Relaxed surfaces of AgSbTe2 (R-3m)

Miller indices refer to the conventional cell with roughly a = 4.4 Å, c = 20.9 Å. A slab's termination, or an adsorbate's site, needn't be the most stable one. Unless it was free, the lattice is the bulk crystal's, which may come from another functional.

A (10-14) slab (3 Ag, 3 Sb and 6 Te atoms), relaxed in r2SCAN:
12
Lattice="4.3391 0 0 0 8.5754 0 0 0 20.5854" pbc="T T F"
Te 0 4.477 7.238
Sb 2.17 2.122 7.274
Ag 2.17 6.417 7.403
Te 0 8.484 7.443
Te 2.17 2.119 10.108
Ag 0 0 10.293
Sb 0 4.288 10.293
Te 2.17 6.457 10.478
Te 0 0.092 13.143
Ag 2.17 2.158 13.182
Te 0 4.098 13.347
Sb 2.17 6.454 13.312

A (10-14) slab with O added as an adsorbate (6 Ag, 1 O, 6 Sb and 12 Te atoms), relaxed in r2SCAN with the first 16 atoms held:
25
Lattice="-8.6783 0 0 -4.3391 -8.5754 0 0 0 20.5854" pbc="T T F"
Sb -10.848 -6.454 6.024
Sb -6.509 -6.454 6.024
Te -8.678 -4.098 5.988
Te -4.339 -4.098 5.988
Ag -6.509 -2.158 6.153
Ag -2.17 -2.158 6.153
Te -8.678 -0.092 6.193
Te -4.339 -0.092 6.193
Te -10.848 -6.457 8.858
Te -6.509 -6.457 8.858
Sb -8.678 -4.288 9.043
Sb -4.339 -4.288 9.043
Ag -4.339 0 9.043
Ag 0 0 9.043
Te -6.509 -2.119 9.228
Te -2.17 -2.119 9.228
Te -4.172 -7.987 11.829
Ag -6.601 -6.644 11.938
Ag -10.786 -6.203 11.885
Te -4.322 -0.142 12.013
Te -8.515 -4.676 12.096
Sb -6.587 -2.06 12.089
Sb -2.067 -1.933 12.126
Te -4.776 -4.355 12.231
O -3.063 -3.495 12.792

A (10-14) slab with O added as an adsorbate (6 Ag, 1 O, 6 Sb and 12 Te atoms), relaxed in r2SCAN with the first 16 atoms held:
25
Lattice="-8.6783 0 0 -4.3391 -8.5754 0 0 0 20.5854" pbc="T T F"
Sb -10.848 -6.454 6.024
Sb -6.509 -6.454 6.024
Te -8.678 -4.098 5.988
Te -4.339 -4.098 5.988
Ag -6.509 -2.158 6.153
Ag -2.17 -2.158 6.153
Te -8.678 -0.092 6.193
Te -4.339 -0.092 6.193
Te -10.848 -6.457 8.858
Te -6.509 -6.457 8.858
Sb -8.678 -4.288 9.043
Sb -4.339 -4.288 9.043
Ag -4.339 0 9.043
Ag 0 0 9.043
Te -6.509 -2.119 9.228
Te -2.17 -2.119 9.228
Te -4.339 -7.993 11.761
Te -4.339 -0.196 11.947
Ag -10.694 -6.605 12.016
Ag -6.662 -6.605 12.016
Te -8.678 -4.739 12.113
Te -4.339 -4.478 12.074
Sb -6.611 -2.365 12.082
Sb -2.067 -2.365 12.082
O -8.678 -1.384 12.218

A (10-14) slab with O added as an adsorbate (6 Ag, 1 O, 6 Sb and 12 Te atoms), relaxed in r2SCAN with the first 16 atoms held:
25
Lattice="-8.6783 0 0 -4.3391 -8.5754 0 0 0 20.5854" pbc="T T F"
Sb -10.848 -6.454 6.024
Sb -6.509 -6.454 6.024
Te -8.678 -4.098 5.988
Te -4.339 -4.098 5.988
Ag -6.509 -2.158 6.153
Ag -2.17 -2.158 6.153
Te -8.678 -0.092 6.193
Te -4.339 -0.092 6.193
Te -10.848 -6.457 8.858
Te -6.509 -6.457 8.858
Sb -8.678 -4.288 9.043
Sb -4.339 -4.288 9.043
Ag -4.339 0 9.043
Ag 0 0 9.043
Te -6.509 -2.119 9.228
Te -2.17 -2.119 9.228
Te -4.339 -8.466 11.821
Te -8.678 -8.308 11.883
Ag -10.629 -6.335 11.933
Ag -6.728 -6.335 11.933
Te -4.339 -5.114 12.137
Te -8.678 -4.237 12.127
O -4.339 -3.016 12.143
Sb -6.319 -2.008 12.085
Sb -2.359 -2.008 12.085

A (10-14) slab (6 Ag, 6 Sb and 12 Te atoms), relaxed in r2SCAN with the first 16 atoms held:
24
Lattice="-8.6783 0 0 -4.3391 -8.5754 0 0 0 20.5854" pbc="T T F"
Sb -10.848 -6.454 6.024
Sb -6.509 -6.454 6.024
Te -8.678 -4.098 5.988
Te -4.339 -4.098 5.988
Ag -6.509 -2.158 6.153
Ag -2.17 -2.158 6.153
Te -8.678 -0.092 6.193
Te -4.339 -0.092 6.193
Te -10.848 -6.457 8.858
Te -6.509 -6.457 8.858
Sb -8.678 -4.288 9.043
Sb -4.339 -4.288 9.043
Ag -4.339 0 9.043
Ag 0 0 9.043
Te -6.509 -2.119 9.228
Te -2.17 -2.119 9.228
Te -4.339 -8.204 11.841
Ag -10.872 -6.415 11.927
Ag -6.485 -6.415 11.927
Te -4.339 -0.065 11.964
Te -8.678 -4.722 12.065
Sb -6.414 -2.131 12.074
Sb -2.264 -2.131 12.074
Te -4.339 -4.255 12.177
